Relaxed surfaces of Lu2Zn8Cu3Al6 (R-3m)

Miller indices refer to the conventional cell with roughly a = 8.8 Å, c = 12.8 Å. A slab's termination, or an adsorbate's site, needn't be the most stable one. Unless it was free, the lattice is the bulk crystal's, which may come from another functional.

A (0001) slab (18 Al, 9 Cu, 6 Lu and 24 Zn atoms), relaxed in r2SCAN with the first 19 atoms held:
57
Lattice="8.8328 0 0 -4.4164 7.6494 0 0 0 26.8832" pbc="T T F"
Zn 0 5.1 11.886
Al 2.238 1.292 12.516
Al 6.594 1.292 12.516
Al 4.416 5.065 12.516
Cu 4.416 0 12.715
Cu -2.208 3.825 12.715
Cu 2.208 3.825 12.715
Al 0 2.585 12.914
Al -2.178 6.357 12.914
Al 2.178 6.357 12.914
Zn 4.416 2.55 13.543
Lu 0 0 14.698
Zn 3.117 0.3 14.848
Zn 5.716 0.3 14.848
Zn 1.818 2.55 14.848
Zn 7.015 2.55 14.848
Zn 3.117 4.8 14.848
Zn 5.716 4.8 14.848
Lu 0 5.1 14.997
Zn 0 0 7.848
Al 4.416 0.003 8.249
Al 2.211 3.823 8.249
Al 6.622 3.823 8.249
Cu 0 2.511 8.434
Zn 0 5.1 8.351
Cu -2.241 6.394 8.434
Cu 2.241 6.394 8.434
Al 2.144 1.238 8.516
Al 6.689 1.238 8.516
Al 4.416 5.174 8.516
Lu 4.416 2.55 10.392
Zn -1.306 2.828 10.567
Zn 1.306 2.828 10.567
Zn -2.62 5.104 10.567
Zn 2.62 5.104 10.567
Zn -1.314 7.366 10.567
Zn 1.314 7.366 10.567
Lu 0 0 10.808
Zn 4.416 2.55 16.13
Al 0 2.491 16.867
Al -2.259 6.404 16.867
Al 2.259 6.404 16.867
Cu 2.191 1.265 16.985
Cu 6.642 1.265 16.985
Cu 4.416 5.119 16.985
Al 4.416 0.052 17.225
Al 2.253 3.799 17.225
Al 6.58 3.799 17.225
Zn 0 0 17.946
Lu 0 5.1 18.823
Lu 4.416 2.55 19.061
Zn 2.626 0.004 19.294
Zn 6.206 0.004 19.294
Zn 1.317 2.272 19.294
Zn 7.516 2.272 19.294
Zn 3.107 5.373 19.294
Zn 5.726 5.373 19.294

A (10-11) slab (12 Al, 6 Cu, 4 Lu and 16 Zn atoms), relaxed in r2SCAN with the first 14 atoms held:
38
Lattice="6.6487 0 0 -0.7815 6.6026 0 0 0 27.4028" pbc="T T F"
Cu 6.258 0.347 11.865
Al 1.679 1.422 12.873
Lu 1.27 4.78 12.883
Al 4.653 4.768 12.873
Zn 4.141 0.49 13.217
Zn 5.867 2.433 13.217
Al 3.406 2.881 14.186
Zn -0.726 6.553 14.479
Cu 2.543 0.694 15.148
Zn 0.944 2.637 15.148
Cu 5.476 3.996 15.148
Zn 3.36 5.355 15.148
Zn 5.03 1.438 15.818
Al 0.898 5.11 16.111
Al 3.895 2.447 7.872
Zn 0.093 5.825 8.187
Zn 1.455 1.723 8.319
Zn 4.327 4.955 8.319
Cu 3.306 0.125 8.618
Cu 6.132 3.305 8.618
Zn 5.71 0.834 9.07
Al 1.893 4.226 9.071
Zn 1.779 0.167 10.587
Zn 5.91 4.816 10.587
Al 0.495 2.526 10.77
Al 3.417 5.814 10.77
Lu 3.814 2.519 10.961
Zn 0.967 0.907 17.159
Zn 5.081 5.535 17.159
Al -0.295 3.174 17.436
Lu 3.066 3.183 17.387
Al 2.681 6.522 17.436
Cu 5.463 1.054 18.565
Lu 0.471 5.489 19.328
Al 0.883 2.212 19.641
Al 3.774 5.466 19.641
Zn 3.229 1.162 19.772
Zn 5.093 3.26 19.772

A (11-20) slab (18 Al, 9 Cu, 6 Lu and 24 Zn atoms), relaxed in r2SCAN with the first 19 atoms held:
57
Lattice="6.6487 0 0 1.5631 9.8163 0 0 0 27.19" pbc="T T F"
Zn 4.923 1.444 12.036
Zn 3.289 8.372 12.036
Zn 0.782 4.908 12.555
Al 2.461 0.982 12.915
Cu 0.391 2.454 12.945
Cu 1.172 7.362 12.945
Al 5.751 8.835 12.915
Al 4.969 3.926 12.976
Al 3.242 5.89 12.976
Zn 0 0 13.336
Zn 2.508 3.464 13.854
Zn 5.704 6.352 13.854
Al 1.214 1.506 15.154
Lu 4.597 1.522 15.154
Zn 6.593 3.908 15.154
Cu 4.106 4.908 15.154
Zn 1.618 5.909 15.154
Lu 3.615 8.295 15.154
Al 6.998 8.311 15.154
Zn 2.64 3.337 7.871
Zn 5.571 6.479 7.871
Al 5.068 3.996 8.349
Al 3.144 5.821 8.349
Zn 0 0 8.351
Al 2.364 0.919 8.482
Al 5.848 8.897 8.482
Cu 0.467 2.452 8.641
Cu 7.745 7.364 8.641
Zn 0.782 4.908 8.744
Zn 4.824 1.544 9.252
Zn 3.388 8.272 9.252
Cu 3.324 0 10.695
Al 6.203 3.421 10.713
Al 2.009 6.395 10.713
Zn 0.861 1.016 10.799
Lu 2.852 3.372 10.824
Lu 5.36 6.444 10.824
Zn 7.351 8.8 10.799
Zn 2.518 3.464 16.425
Zn 5.694 6.352 16.425
Zn 0 0 16.999
Cu 7.024 2.463 17.322
Cu 1.188 7.353 17.322
Al 2.483 0.99 17.417
Al 5.008 3.913 17.378
Al 3.204 5.904 17.378
Al 5.729 8.827 17.417
Zn 0.782 4.908 17.791
Zn 5.04 1.411 18.563
Zn 3.172 8.405 18.563
Lu 2.808 3.397 19.384
Lu 5.404 6.419 19.384
Cu 3.324 0 19.54
Zn 0.881 1.045 19.551
Zn 7.33 8.771 19.551
Al 6.259 3.431 19.759
Al 1.953 6.385 19.759

A (01-12) slab (18 Al, 9 Cu, 6 Lu and 24 Zn atoms), relaxed in r2SCAN with the first 19 atoms held:
57
Lattice="6.6487 0 0 0 8.8328 0 0 0 28.9827" pbc="T T F"
Zn 5.867 1.818 12.528
Cu 2.543 4.416 12.528
Zn 5.867 7.015 12.528
Al 3.406 2.238 13.51
Zn 5.03 4.416 13.529
Al 3.406 6.594 13.51
Lu 1.27 0 14.05
Al 4.653 0 14.034
Zn 0.944 3.117 13.972
Zn 0.944 5.716 13.972
Cu 5.476 2.208 14.982
Cu 5.476 6.625 14.982
Lu 3.034 4.416 15.915
Al 6.3 4.416 15.931
Zn 3.36 1.299 15.992
Zn 3.36 7.534 15.992
Zn 5.923 0 16.436
Al 0.898 2.178 16.455
Al 0.898 6.655 16.455
Zn 0.106 3.015 7.663
Zn 0.106 5.818 7.663
Cu 3.533 0 8.086
Zn 5.931 0 8.548
Al 4.186 2.196 8.483
Al 4.186 6.637 8.483
Zn 1.672 1.369 8.788
Zn 1.672 7.464 8.788
Al 5.235 4.416 9.146
Lu 2.03 4.416 9.33
Cu 6.268 2.217 10.069
Cu 6.268 6.615 10.069
Al 0.463 0 10.919
Lu 3.843 0 11.01
Zn 4.137 3.071 11.084
Zn 4.137 5.761 11.084
Al 1.68 2.228 11.512
Zn 0.035 4.416 11.537
Al 1.68 6.605 11.512
Cu 1.772 0 17.43
Zn 5.054 2.624 17.456
Zn 5.054 6.209 17.456
Zn 4.283 0 18.493
Al 2.611 2.156 18.472
Al 2.611 6.677 18.472
Zn 0.116 1.308 18.843
Zn 0.116 7.525 18.843
Lu 0.459 4.416 18.86
Al 3.798 4.416 18.995
Cu 4.691 2.175 20.038
Cu 4.691 6.658 20.038
Lu 2.216 0 20.648
Al 5.676 0 20.929
Zn 2.587 3.111 21.005
Zn 2.587 5.721 21.005
Zn 5.173 4.416 21.178
Al 0.227 2.346 21.304
Al 0.227 6.487 21.304
